Trigonal LaGaTe3 from first principles

This crystal was derived from LaAlTe3 (P3m1; itself a randomly generated crystal) by replacing Al by Ga.

VASP relaxed the cell in PBE+D3(BJ), with PBE PAW potentials (Ga_d, Te, La), a 450 eV cutoff, Gaussian smearing of 0.02 eV, at least 30 steps in each loop of a response to a field. That geometry also served for G0W0@PBE (VASP) and LDA+SOC (GPAW).

Computing times, on virtual CPUs of a shared server
Method | k-points | One run
PBE+D3(BJ) (VASP) | 6×6×2 | not given
LDA+SOC (GPAW) | 6×6×2 | 64 s on 2 CPUs
B3PW91 (PySCF) | 4×4×1 | not given
G0W0@PBE (VASP) | 3×3×1 | not given
One run is the wall time to compute the 5-atom cell from scratch, at fixed geometry with those k-points, plus any analysis of its bands, orbitals and charges, which differs between methods.

The G0W0@PBE gap is rough, as its k-mesh is coarse.

{"space_group": "P3m1 (No. 156)", "abc_angstrom": [4.41, 4.41, 10.235], "angles": [90, 90, 120], "sites": [["Ga", "1a", 0, 0, 0.6174], ["Te", "1c", 0.6667, 0.3333, 0.9951], ["Te", "1a", 0, 0, 0.3626], ["Te", "1b", 0.3333, 0.6667, 0.7227], ["La", "1b", 0.3333, 0.6667, 0.1698]]}

At 0 K, PBE+D3(BJ) finds no imaginary vibration at the zone centre, though the machine-learned potential MACE-MPA-0+D3(BJ) finds a vibration that is very soft or unstable.

Property | Method and value
Band gap (eV) | PBE+D3(BJ) gives 0.33, G0W0@PBE gives 0.58, LDA+SOC gives 0.04
Formation energy (eV/atom) | PBE+D3(BJ) gives −0.796
Volume per atom (Å³) | PBE+D3(BJ) gives 34.48
Bulk modulus (GPa) | PBE+D3(BJ) gives 32

In PBE+D3(BJ) the gap is direct; the valence edge is mainly Te p; the conduction edge is mainly Te p. The hybrid B3PW91 in the program PySCF disagrees on the band gap, giving 1.00 eV.